Relaxed surfaces of Ti2MnFe3 (P63/mmc)

Miller indices refer to the conventional cell with roughly a = 4.7 Å, c = 7.7 Å. A slab's termination, or an adsorbate's site, needn't be the most stable one. Unless it was free, the lattice is the bulk crystal's, which may come from another functional.

A (10-10) slab (18 Fe, 6 Mn and 12 Ti atoms, net moment 43.7 μB), relaxed in r2SCAN:
36
Lattice="4.8165 0 0 0 8.0754 0 0 0 25.8653" pbc="T T F"
Fe 2.408 6.057 7.262
Ti 0 4.546 7.502
Ti 0 7.568 7.502
Fe 1.152 2.019 8.033
Fe 3.665 2.019 8.033
Mn 2.408 0.01 8.724
Mn 2.408 4.028 8.724
Fe 1.194 6.057 9.467
Fe 3.623 6.057 9.467
Ti 0 0.517 10.178
Fe 2.408 2.019 10.17
Ti 0 3.521 10.178
Ti 2.408 4.542 11.537
Fe 0 6.057 11.514
Ti 2.408 7.572 11.537
Fe 1.225 2.019 12.239
Fe 3.592 2.019 12.239
Mn 0 0 12.933
Mn 0 4.038 12.933
Fe 1.225 6.057 13.626
Fe 3.592 6.057 13.626
Ti 2.408 0.504 14.328
Ti 2.408 3.534 14.328
Fe 0 2.019 14.351
Ti 0 4.555 15.687
Fe 2.408 6.057 15.695
Ti 0 7.559 15.687
Fe 1.194 2.019 16.398
Fe 3.623 2.019 16.398
Mn 2.408 4.048 17.141
Mn 2.408 8.065 17.141
Fe 1.152 6.057 17.833
Fe 3.665 6.057 17.833
Ti 0 0.508 18.363
Ti 0 3.53 18.363
Fe 2.408 2.019 18.603

A (0001) slab (12 Fe, 4 Mn and 8 Ti atoms, net moment 30.1 μB), relaxed in r2SCAN with the first 8 atoms held:
24
Lattice="4.8165 0 0 -2.4083 4.1712 0 0 0 29.3436" pbc="T T F"
Mn 0 0 11.899
Ti 0 2.781 12.411
Fe 1.222 0.706 13.918
Fe 3.594 0.706 13.918
Fe 2.408 2.76 13.918
Ti 0 2.781 15.425
Mn 0 0 15.937
Ti 2.408 1.39 16.449
Ti 0 2.781 7.623
Mn 0 0 7.651
Ti 2.408 1.39 8.511
Fe 0 1.395 9.865
Fe -1.2 3.473 9.865
Fe 1.2 3.473 9.865
Ti 2.408 1.39 11.422
Fe 0 1.412 17.961
Fe -1.186 3.465 17.961
Fe 1.186 3.465 17.961
Ti 2.408 1.39 19.466
Mn 0 0 19.982
Ti 0 2.781 20.545
Fe 1.225 0.707 21.946
Fe 3.592 0.707 21.946
Fe 2.408 2.757 21.946

A (10-11) slab (36 Fe, 12 Mn and 24 Ti atoms, net moment 88.1 μB), relaxed in r2SCAN:
72
Lattice="4.8165 0 0 0 18.1782 0 0 0 25.8181" pbc="T T F"
Mn 0 3.591 7.266
Fe 0 1.158 7.673
Fe 2.408 10.649 7.903
Ti 0 16.328 7.928
Ti 2.408 7.269 7.964
Ti 2.408 2.465 8.404
Ti 0 11.626 8.536
Fe 1.21 5.025 8.939
Fe 3.607 5.025 8.939
Fe 1.19 14.044 8.893
Fe 3.627 14.044 8.893
Mn 0 7.163 9.085
Mn 2.408 16.182 9.111
Fe 1.179 0.186 9.454
Fe 3.638 0.186 9.454
Fe 1.233 9.32 9.474
Fe 3.583 9.32 9.474
Ti 0 2.767 10.063
Ti 2.408 11.863 10.159
Fe 2.408 4.105 10.743
Ti 2.408 6.99 10.7
Ti 0 16.063 10.686
Fe 0 13.205 10.753
Mn 2.408 1.653 11.035
Mn 0 10.745 11.086
Fe 0 8.297 11.34
Fe 2.408 17.373 11.323
Ti 0 5.45 11.45
Ti 2.408 14.549 11.447
Ti 0 0.576 12.038
Ti 2.408 9.671 12.073
Fe 1.184 3.132 12.613
Fe 3.632 3.132 12.613
Fe 1.221 12.233 12.643
Fe 3.596 12.233 12.643
Mn 2.408 5.261 12.909
Mn 0 14.35 12.909
Fe 1.184 7.389 13.205
Fe 3.632 7.389 13.205
Fe 1.221 16.466 13.175
Fe 3.596 16.466 13.175
Ti 2.408 0.85 13.745
Ti 0 9.946 13.78
Ti 0 5.071 14.369
Ti 2.408 14.15 14.371
Fe 0 2.224 14.478
Fe 2.408 11.326 14.496
Mn 0 17.954 14.732
Mn 2.408 8.868 14.783
Ti 2.408 3.531 15.118
Fe 2.408 6.416 15.076
Ti 0 12.637 15.132
Fe 0 15.494 15.065
Ti 2.408 16.836 15.659
Ti 0 7.754 15.755
Fe 1.233 1.201 16.344
Fe 3.583 1.201 16.344
Fe 1.179 10.335 16.364
Fe 3.638 10.335 16.364
Mn 0 3.358 16.733
Mn 2.408 12.517 16.707
Fe 1.21 5.496 16.879
Fe 3.607 5.496 16.879
Fe 1.19 14.656 16.926
Fe 3.627 14.656 16.926
Ti 0 17.074 17.282
Ti 2.408 8.056 17.414
Ti 2.408 3.252 17.854
Ti 0 12.371 17.89
Fe 2.408 18.05 17.915
Fe 0 9.363 18.145
Mn 0 6.93 18.552

A (11-20) slab (30 Fe, 10 Mn and 20 Ti atoms, net moment 74.4 μB), relaxed in r2SCAN with the first 24 atoms held:
60
Lattice="8.0754 0 0 0 8.3425 0 0 0 25.5554" pbc="T T F"
Ti 0.512 1.39 10.981
Ti 3.526 1.39 10.981
Fe 6.057 2.76 10.981
Mn 0 4.171 10.981
Mn 4.038 4.171 10.981
Fe 2.019 5.583 10.981
Ti 4.549 6.952 10.981
Ti 7.564 6.952 10.981
Fe 6.057 0.706 12.167
Fe 2.019 3.466 12.203
Fe 6.057 4.877 12.203
Fe 2.019 7.637 12.167
Mn 0 0 13.389
Mn 4.038 0 13.389
Fe 2.019 1.411 13.389
Ti 4.549 2.781 13.389
Ti 7.564 2.781 13.389
Ti 0.512 5.562 13.389
Ti 3.526 5.562 13.389
Fe 6.057 6.931 13.389
Fe 6.057 0.706 14.611
Fe 2.019 3.466 14.575
Fe 6.057 4.877 14.575
Fe 2.019 7.637 14.611
Fe 6.057 1.105 7.394
Fe 2.019 3.853 7.424
Fe 6.057 4.49 7.424
Fe 2.019 7.237 7.394
Mn 0 0 8.465
Mn 4.038 0 8.465
Fe 2.019 1.445 8.458
Fe 6.057 6.897 8.458
Ti 4.521 2.771 8.684
Ti 7.592 2.771 8.684
Ti 0.484 5.571 8.684
Ti 3.554 5.571 8.684
Fe 2.019 3.45 9.716
Fe 6.057 4.892 9.716
Fe 6.057 0.677 9.753
Fe 2.019 7.666 9.753
Ti 0.52 1.382 15.776
Ti 3.518 1.382 15.776
Fe 6.057 2.739 15.778
Mn 0 4.171 15.777
Mn 4.038 4.171 15.777
Fe 2.019 5.603 15.778
Ti 4.558 6.96 15.776
Ti 7.555 6.96 15.776
Fe 6.057 0.705 17.037
Fe 2.019 7.637 17.037
Fe 2.019 3.52 17.084
Fe 6.057 4.823 17.084
Ti 4.553 2.79 18.028
Ti 7.56 2.79 18.028
Ti 0.515 5.552 18.028
Ti 3.523 5.552 18.028
Fe 2.019 1.515 18.125
Fe 6.057 6.827 18.125
Mn 0 0 18.381
Mn 4.038 0 18.381

A (10-12) slab (24 Fe, 8 Mn and 16 Ti atoms, net moment 58.4 μB), relaxed in r2SCAN:
48
Lattice="4.8165 0 0 0 11.6107 0 0 0 26.0727" pbc="T T F"
Ti 0 3.227 7.6
Fe 1.202 0.72 7.751
Fe 3.615 0.72 7.751
Fe 0 5.97 8.22
Ti 2.408 9.896 8.235
Mn 0 8.387 8.525
Mn 2.408 2.634 8.641
Fe 0 10.854 9.166
Ti 2.408 7.021 9.319
Fe 1.179 4.536 9.644
Fe 3.637 4.536 9.644
Ti 0 1.974 10.078
Ti 2.408 0.316 10.297
Fe 1.212 9.3 10.592
Fe 3.604 9.3 10.592
Ti 0 6.782 10.993
Fe 2.408 3.006 11.112
Mn 2.408 5.43 11.58
Mn 0 11.218 11.596
Fe 2.408 7.855 12.045
Ti 0 4.078 12.194
Fe 1.223 1.53 12.556
Fe 3.594 1.53 12.556
Ti 2.408 10.591 12.925
Ti 0 8.878 13.147
Fe 1.186 6.329 13.517
Fe 3.631 6.329 13.517
Ti 2.408 3.781 13.879
Fe 0 0.004 14.027
Mn 0 2.429 14.493
Mn 2.408 8.252 14.477
Fe 0 4.852 14.961
Ti 2.408 1.076 15.079
Fe 1.196 10.169 15.481
Fe 3.62 10.169 15.481
Ti 0 7.543 15.776
Ti 2.408 5.885 15.995
Fe 1.229 3.322 16.429
Fe 3.587 3.322 16.429
Ti 0 0.838 16.753
Fe 2.408 8.616 16.907
Mn 0 5.225 17.432
Mn 2.408 11.083 17.547
Ti 0 9.573 17.837
Fe 2.408 1.888 17.853
Fe 1.207 7.138 18.322
Fe 3.61 7.138 18.322
Ti 2.408 4.631 18.472

A (10-13) slab (30 Fe, 10 Mn and 20 Ti atoms, net moment 73.9 μB), relaxed in r2SCAN with the first 20 atoms held:
60
Lattice="4.8165 0 0 2.4083 14.8931 0 0 0 25.8089" pbc="T T F"
Ti 2.408 10.497 10.796
Fe 3.594 13.076 10.925
Fe 6.039 13.076 10.925
Ti 2.408 0.744 11.067
Fe 4.817 4.47 11.674
Mn 2.408 7.884 11.874
Fe 4.817 11.297 12.073
Ti 4.817 0.13 12.68
Fe 1.222 2.691 12.822
Fe 3.594 2.691 12.822
Ti 2.408 5.27 12.951
Mn 4.817 13.578 13.004
Ti 4.817 6.993 13.057
Fe 3.631 9.571 13.187
Fe 6.002 9.571 13.187
Ti 2.408 12.132 13.328
Fe 2.408 0.965 13.935
Mn 4.817 4.379 14.135
Fe 2.408 7.792 14.335
Ti 4.817 11.519 14.942
Mn 2.408 14.786 7.175
Fe 2.408 3.372 7.608
Mn 2.408 5.688 8.327
Ti 4.817 7.226 8.328
Fe 3.618 9.686 8.312
Fe 6.015 9.686 8.312
Ti 2.408 12.303 8.567
Ti 4.817 14.037 8.625
Fe 1.223 1.67 8.671
Fe 3.593 1.67 8.671
Ti 4.817 4.188 8.839
Fe 2.408 7.983 9.424
Mn 4.817 11.419 9.525
Fe 2.408 14.796 9.756
Ti 2.408 3.627 10.416
Fe 1.197 6.18 10.528
Fe 3.619 6.18 10.528
Mn 4.817 2.178 10.747
Ti 4.817 8.812 10.748
Fe 3.595 14.07 15.067
Fe 6.038 14.07 15.067
Ti 4.817 1.766 15.183
Ti 2.408 3.444 15.256
Mn 2.408 10.105 15.282
Fe 1.211 6.08 15.479
Fe 3.605 6.08 15.479
Ti 4.817 8.631 15.582
Fe 2.408 12.393 16.299
Mn 2.408 0.825 16.469
Fe 4.817 4.278 16.582
Ti 2.408 8.088 17.169
Fe 3.656 10.609 17.341
Fe 5.977 10.609 17.341
Ti 4.817 13.117 17.336
Ti 2.408 14.819 17.409
Fe 1.21 2.566 17.671
Fe 3.607 2.566 17.671
Ti 2.408 5.039 17.673
Mn 4.817 6.58 17.68
Fe 4.817 8.89 18.399

A (11-22) slab (30 Fe, 10 Mn and 20 Ti atoms, net moment 75.3 μB), relaxed in r2SCAN with the first 22 atoms held:
60
Lattice="8.3425 0 0 0 9.4028 0 0 0 24.2694" pbc="T T F"
Fe 5.583 1.501 10.715
Fe 6.931 6.202 10.715
Ti 1.39 2.795 11.487
Ti 2.781 7.497 11.487
Fe 7.637 0.893 11.733
Mn 4.171 3.235 11.749
Fe 4.877 5.595 11.733
Mn 0 7.936 11.749
Fe 3.466 0.875 11.764
Fe 0.706 5.576 11.764
Ti 6.952 3.674 12.011
Ti 5.562 8.375 12.011
Fe 1.411 0.267 12.783
Fe 2.76 4.969 12.783
Ti 5.562 1.562 13.555
Ti 6.952 6.263 13.555
Mn 0 2.001 13.817
Fe 4.877 4.342 13.833
Fe 0.706 4.361 13.801
Mn 4.171 6.702 13.817
Fe 7.637 9.044 13.833
Fe 3.466 9.062 13.801
Mn 8.151 0.886 7.415
Mn 4.363 5.588 7.415
Ti 2.72 0.539 7.511
Ti 1.451 5.24 7.511
Fe 3.457 3.269 7.59
Fe 7.399 3.417 7.636
Fe 0.714 7.971 7.59
Fe 5.115 8.118 7.636
Ti 5.514 1.492 8.085
Ti 6.999 6.193 8.085
Fe 1.362 2.682 8.537
Fe 2.809 7.383 8.537
Ti 5.564 4.058 9.498
Ti 6.949 8.76 9.498
Fe 7.634 2.084 9.639
Mn 0.019 4.457 9.649
Fe 4.88 6.785 9.639
Mn 4.152 9.158 9.649
Fe 3.419 2.15 9.663
Fe 0.753 6.851 9.663
Ti 1.372 0.205 9.946
Ti 2.799 4.906 9.946
Ti 2.795 2.43 14.063
Ti 1.376 7.131 14.063
Fe 6.916 3.742 14.858
Fe 5.598 8.444 14.858
Ti 1.455 0.319 15.572
Ti 2.716 5.02 15.572
Fe 0.703 3.047 15.866
Fe 4.829 3.189 15.897
Fe 3.469 7.749 15.866
Fe 7.685 7.891 15.897
Mn 4.194 0.807 16.019
Ti 6.962 1.192 15.994
Mn 8.319 5.509 16.019
Ti 5.552 5.893 15.994
Fe 2.708 2.638 16.839
Fe 1.463 7.339 16.839

A (20-21) slab (36 Fe, 12 Mn and 24 Ti atoms, net moment 88.9 μB), relaxed in r2SCAN with the first 29 atoms held:
72
Lattice="4.8165 0 0 2.4083 16.6808 0 0 0 26.4796" pbc="T T F"
Ti 4.817 6.923 11.052
Fe 1.222 0.045 11.419
Fe 3.594 0.045 11.419
Ti 2.408 2.666 11.389
Fe 2.408 8.378 11.449
Mn 2.408 14.595 11.597
Fe 4.817 4.131 11.745
Ti 4.817 9.842 11.806
Fe 3.631 12.464 11.776
Fe 6.002 12.464 11.776
Ti 2.408 5.585 12.143
Mn 4.817 1.823 12.607
Ti 4.817 14.742 13.072
Fe 1.222 7.864 13.438
Fe 3.594 7.864 13.438
Ti 2.408 10.485 13.408
Fe 2.408 16.196 13.469
Mn 4.817 5.733 13.617
Ti 2.408 0.98 13.825
Fe 1.222 3.602 13.795
Fe 3.594 3.602 13.795
Fe 4.817 11.95 13.765
Ti 2.408 13.404 14.162
Mn 4.817 9.642 14.626
Ti 2.408 5.88 15.091
Ti 4.817 1.623 15.427
Fe 4.817 7.335 15.488
Fe 3.594 15.683 15.458
Fe 6.039 15.683 15.458
Fe 1.169 1.113 7.419
Fe 3.647 1.113 7.419
Mn 4.817 15.508 7.371
Ti 4.817 3.703 7.534
Fe 4.817 10.034 7.543
Fe 2.408 5.213 7.632
Fe 3.642 13.29 7.779
Fe 5.991 13.29 7.779
Ti 2.408 10.902 7.982
Ti 4.817 6.717 8.2
Mn 2.408 2.876 8.563
Ti 2.408 15.727 8.936
Fe 2.408 0.496 9.386
Fe 3.651 8.95 9.381
Fe 5.982 8.95 9.381
Mn 2.408 6.816 9.524
Ti 4.817 11.545 9.492
Fe 2.408 12.983 9.734
Ti 4.817 1.99 9.812
Fe 1.19 4.669 9.757
Fe 3.627 4.669 9.757
Ti 4.817 14.447 10.12
Mn 2.408 10.676 10.628
Mn 4.817 13.549 15.641
Fe 2.408 3.105 15.808
Fe 3.588 11.405 15.818
Fe 6.045 11.405 15.818
Ti 2.408 8.795 15.854
Ti 4.817 4.55 16.147
Mn 2.408 0.78 16.697
Ti 2.408 13.675 17.015
Ti 4.817 9.403 17.393
Fe 1.205 6.867 17.458
Fe 3.612 6.867 17.458
Fe 4.817 15.094 17.574
Mn 2.408 4.74 17.718
Fe 2.408 10.968 17.838
Ti 2.408 16.615 17.779
Fe 1.144 2.604 17.866
Fe 3.673 2.604 17.866
Ti 4.817 12.285 18.004
Mn 2.408 8.655 18.802
Ti 4.817 5.008 18.892

A (21-30) slab (42 Fe, 14 Mn and 28 Ti atoms, net moment 103.7 μB), relaxed in r2SCAN:
84
Lattice="8.0754 0 0 0 12.7433 0 0 0 25.2105" pbc="T T F"
Fe 6.057 5.05 7.48
Ti 4.538 11.916 7.568
Ti 7.575 11.916 7.568
Fe 2.019 4.343 7.658
Mn -0.001 9.104 7.674
Mn 4.038 9.104 7.674
Fe 2.019 10.62 7.739
Fe 6.057 1.478 8.028
Fe 6.057 7.662 8.245
Fe 2.019 0.024 8.382
Ti 0.497 6.371 8.528
Ti 3.541 6.371 8.528
Fe 6.057 10.009 8.885
Ti 4.522 3.623 9.033
Ti 7.591 3.623 9.033
Fe 2.019 2.355 9.189
Fe 2.019 8.632 9.156
Mn 0.005 0.925 9.437
Mn 4.033 0.925 9.437
Fe 6.057 5.879 9.674
Fe 6.057 12.27 9.711
Fe 2.019 4.546 9.964
Ti 0.525 10.909 10.002
Ti 3.513 10.909 10.002
Fe 6.057 1.835 10.508
Ti 4.555 8.203 10.502
Ti 7.559 8.203 10.502
Fe 2.019 0.464 10.788
Fe 2.019 6.866 10.766
Mn 4.04 5.464 11.045
Mn 8.073 5.464 11.045
Fe 6.057 4.066 11.32
Fe 6.057 10.479 11.253
Fe 2.019 9.084 11.536
Ti 0.514 2.726 11.577
Ti 3.523 2.726 11.577
Fe 6.057 6.393 12.084
Ti 4.542 12.733 12.071
Ti 7.572 12.733 12.071
Fe 2.019 11.395 12.347
Fe 2.019 5.023 12.365
Mn 0 10.013 12.605
Mn 4.038 10.013 12.605
Fe 6.057 2.259 12.846
Fe 6.057 8.63 12.864
Fe 2.019 0.889 13.126
Ti 0.504 7.293 13.139
Ti 3.534 7.293 13.139
Ti 4.552 4.556 13.633
Ti 7.561 4.556 13.633
Fe 6.057 10.941 13.674
Fe 2.019 3.216 13.891
Fe 2.019 9.546 13.957
Mn 0.003 1.818 14.165
Mn 4.035 1.818 14.165
Fe 6.057 0.416 14.445
Fe 6.057 6.818 14.423
Fe 2.019 5.447 14.702
Ti 0.517 11.822 14.708
Ti 3.521 11.822 14.708
Fe 6.057 2.736 15.246
Ti 4.562 9.116 15.209
Ti 7.551 9.116 15.209
Fe 2.019 1.403 15.537
Fe 2.019 7.755 15.5
Mn 4.043 6.357 15.773
Mn 8.07 6.357 15.773
Fe 6.057 4.927 16.022
Fe 6.057 11.393 16.054
Ti 0.484 3.659 16.178
Ti 3.553 3.659 16.178
Fe 2.019 10.016 16.326
Ti 4.535 0.911 16.683
Ti 7.578 0.911 16.683
Fe 6.057 7.258 16.829
Fe 2.019 12.363 16.966
Fe 2.019 5.804 17.183
Fe 6.057 9.405 17.472
Mn 0.001 10.921 17.537
Mn 4.037 10.921 17.537
Fe 6.057 2.939 17.553
Ti 0.5 8.109 17.642
Ti 3.538 8.109 17.642
Fe 2.019 2.232 17.73

A (20-23) slab (42 Fe, 14 Mn and 28 Ti atoms, net moment 103.7 μB), relaxed in r2SCAN with the first 36 atoms held:
84
Lattice="4.8165 0 0 2.4083 20.4314 0 0 0 26.683" pbc="T T F"
Fe 2.408 4.56 11.115
Fe 3.594 14.795 11.09
Fe 6.039 14.795 11.09
Mn 2.408 7.021 11.235
Fe 2.408 9.481 11.356
Fe 3.631 19.677 11.381
Fe 6.002 19.677 11.381
Ti 2.408 12.32 11.824
Ti 4.817 5.765 12.021
Mn 4.817 1.274 12.06
Ti 2.408 17.215 12.098
Ti 4.817 10.66 12.296
Fe 1.222 3.302 12.738
Fe 3.594 3.302 12.738
Fe 4.817 13.499 12.763
Mn 4.817 15.959 12.884
Fe 1.186 8.184 13.03
Fe 3.631 8.184 13.03
Fe 4.817 18.419 13.005
Ti 2.408 0.827 13.472
Ti 2.408 5.722 13.747
Mn 2.408 10.212 13.708
Ti 2.408 14.703 13.67
Ti 2.408 19.598 13.945
Fe 4.817 2.005 14.412
Fe 3.631 12.241 14.387
Fe 6.002 12.241 14.387
Mn 4.817 4.466 14.533
Fe 4.817 6.926 14.654
Fe 3.594 17.123 14.678
Fe 6.039 17.123 14.678
Ti 4.817 9.765 15.121
Ti 2.408 3.21 15.319
Ti 4.817 14.66 15.396
Mn 4.817 19.151 15.357
Ti 2.408 8.105 15.593
Ti 4.817 4.274 7.602
Fe 4.817 7.098 7.832
Mn 4.817 9.519 7.771
Fe 1.202 1.815 8.119
Fe 3.614 1.815 8.119
Fe 4.817 12.176 8.107
Mn 2.408 3.85 8.711
Ti 2.408 8.263 8.762
Ti 4.817 14.866 8.759
Ti 4.817 19.917 8.954
Ti 2.408 13.178 9.129
Fe 1.175 5.873 9.447
Fe 3.641 5.873 9.447
Fe 2.408 15.953 9.407
Mn 2.408 18.446 9.435
Fe 4.817 0.551 9.728
Fe 3.598 10.706 9.659
Fe 6.035 10.706 9.659
Ti 4.817 3.392 10.227
Mn 4.817 12.735 10.419
Ti 4.817 8.285 10.463
Ti 4.817 17.272 10.457
Ti 2.408 1.79 10.685
Fe 2.408 10.92 16.043
Fe 1.194 0.784 16.052
Fe 3.622 0.784 16.052
Mn 2.408 13.397 16.149
Fe 1.224 5.65 16.343
Fe 3.592 5.65 16.343
Fe 2.408 15.871 16.363
Ti 2.408 18.643 16.73
Ti 4.817 12.135 16.854
Ti 4.817 3.244 17.004
Mn 4.817 7.714 17.069
Ti 4.817 16.994 17.352
Fe 1.21 9.751 17.697
Fe 3.607 9.751 17.697
Fe 4.817 19.895 17.679
Fe 3.64 14.46 17.938
Fe 5.993 14.46 17.938
Mn 2.408 2.004 17.961
Fe 2.408 4.449 17.951
Ti 2.408 7.336 18.247
Ti 2.408 12.031 18.446
Ti 4.817 0.581 18.454
Mn 2.408 16.519 18.873
Fe 3.568 18.721 19.233
Fe 6.065 18.721 19.233

A (11-21) slab (30 Fe, 10 Mn and 20 Ti atoms, net moment 74.5 μB), relaxed in r2SCAN with the first 24 atoms held:
60
Lattice="8.3425 0 0 4.1712 8.4269 0 0 0 25.8258" pbc="T T F"
Ti 9.733 6.56 10.812
Mn 4.171 7.05 10.958
Ti 6.952 7.541 11.104
Fe 6.931 0.558 11.535
Fe 7.637 4.777 11.517
Fe 3.466 4.766 11.552
Ti 2.781 2.003 11.966
Mn 8.342 2.493 12.112
Ti 5.562 2.983 12.258
Fe 0.706 0.209 12.706
Fe 4.877 0.219 12.671
Fe 9.754 4.428 12.689
Ti 5.562 5.872 13.12
Mn 8.342 6.362 13.266
Ti 11.123 6.852 13.412
Fe 3.466 4.089 13.825
Fe 6.931 8.297 13.843
Fe 7.637 4.078 13.86
Ti 6.952 1.314 14.273
Mn 4.171 1.805 14.42
Ti 1.39 2.295 14.566
Fe 5.583 3.739 14.997
Fe 9.048 7.948 15.014
Fe 4.877 7.958 14.979
Mn 8.227 3.742 7.394
Ti 2.731 3.269 7.553
Ti 5.503 4.497 7.929
Fe 8.974 1.492 8.079
Fe 5.147 1.715 8.083
Fe 9.831 5.646 8.051
Mn 8.339 7.697 8.415
Ti 5.514 7.331 8.675
Ti 11.099 8.199 8.901
Fe 2.766 1.226 9.186
Fe 7.662 5.409 9.185
Fe 3.477 5.5 9.158
Ti 6.965 2.703 9.734
Mn 4.16 3.176 9.805
Ti 9.722 3.672 9.977
Fe 4.881 0.855 10.336
Fe 0.712 0.915 10.358
Fe 5.593 5.131 10.407
Ti 9.719 5.196 15.401
Mn 4.168 5.662 15.542
Ti 6.965 6.176 15.696
Fe 3.438 3.372 16.202
Fe 7.669 3.446 16.182
Fe 11.09 7.581 16.158
Ti 2.757 0.633 16.572
Mn 8.342 1.113 16.826
Ti 5.598 1.621 16.752
Fe 4.89 7.154 17.297
Fe 9.028 7.399 17.336
Fe 9.762 3.099 17.41
Ti 5.572 4.529 17.61
Ti 2.762 5.421 17.841
Mn 8.324 5.11 18.011
Fe 3.78 2.518 18.335
Fe 7.306 2.768 18.431
Fe 6.89 7.162 18.376

A (11-23) slab (36 Fe, 12 Mn and 24 Ti atoms, net moment 89.2 μB), relaxed in r2SCAN with the first 29 atoms held:
72
Lattice="8.3425 0 0 4.1712 10.8356 0 0 0 25.4552" pbc="T T F"
Ti 2.781 6.4 10.818
Fe 5.583 2.908 10.926
Fe 4.877 8.314 10.94
Fe 9.048 8.338 10.912
Ti 6.952 10.252 11.034
Mn 4.171 10.633 11.375
Ti 5.562 0.179 11.716
Fe 3.466 2.093 11.837
Fe 7.637 2.117 11.81
Fe 6.931 7.523 11.823
Ti 9.733 4.031 11.931
Mn 4.171 4.413 12.272
Ti 6.952 4.794 12.613
Fe 1.411 1.302 12.721
Fe 4.877 6.732 12.707
Fe 9.048 6.708 12.734
Ti 11.123 8.646 12.828
Mn 8.342 9.028 13.17
Ti 5.562 9.409 13.511
Fe 3.466 0.512 13.605
Fe 7.637 0.487 13.632
Fe 2.76 5.917 13.618
Ti 5.562 2.426 13.726
Mn 8.342 2.807 14.067
Ti 2.781 3.188 14.408
Fe 4.877 5.102 14.529
Fe 9.048 5.127 14.502
Fe 9.754 10.532 14.516
Ti 6.952 7.041 14.623
Fe 0.683 0.684 7.44
Mn 8.254 3.014 7.627
Ti 2.697 2.648 7.664
Fe 3.506 5.211 8.213
Fe 6.932 10.73 8.206
Ti 5.551 3.373 8.338
Fe 7.356 5.386 8.292
Ti 9.765 7.178 8.484
Mn 4.294 7.542 8.51
Fe 9.724 4.527 9.071
Fe 9.04 9.862 9.079
Ti 6.985 8.073 9.162
Fe 4.919 9.949 9.157
Ti 6.999 0.998 9.285
Mn 4.205 1.368 9.513
Ti 1.378 1.788 9.95
Fe 3.43 3.721 10.025
Fe 7.638 3.696 10.003
Fe 11.123 9.09 9.972
Ti 5.556 5.664 10.224
Mn 8.337 6.022 10.448
Mn 4.172 7.43 14.952
Ti 9.721 7.751 15.247
Fe 6.93 4.311 15.423
Fe 7.629 9.718 15.417
Fe 11.821 9.754 15.426
Ti 1.394 0.814 15.484
Mn 4.223 1.235 15.943
Ti 7.016 1.593 16.17
Fe 9.091 3.468 16.276
Fe 5.584 8.934 16.332
Fe 4.858 3.588 16.364
Ti 2.738 5.441 16.377
Mn 8.336 5.809 16.902
Ti 5.558 6.245 16.961
Ti 9.757 9.971 17.135
Fe 2.753 2.718 17.227
Fe 3.455 8.054 17.161
Fe 7.679 8.173 17.22
Mn 4.138 10.446 17.815
Ti 6.889 10.791 17.777
Fe 9.032 1.923 18.008
Fe 9.799 7.478 18.06
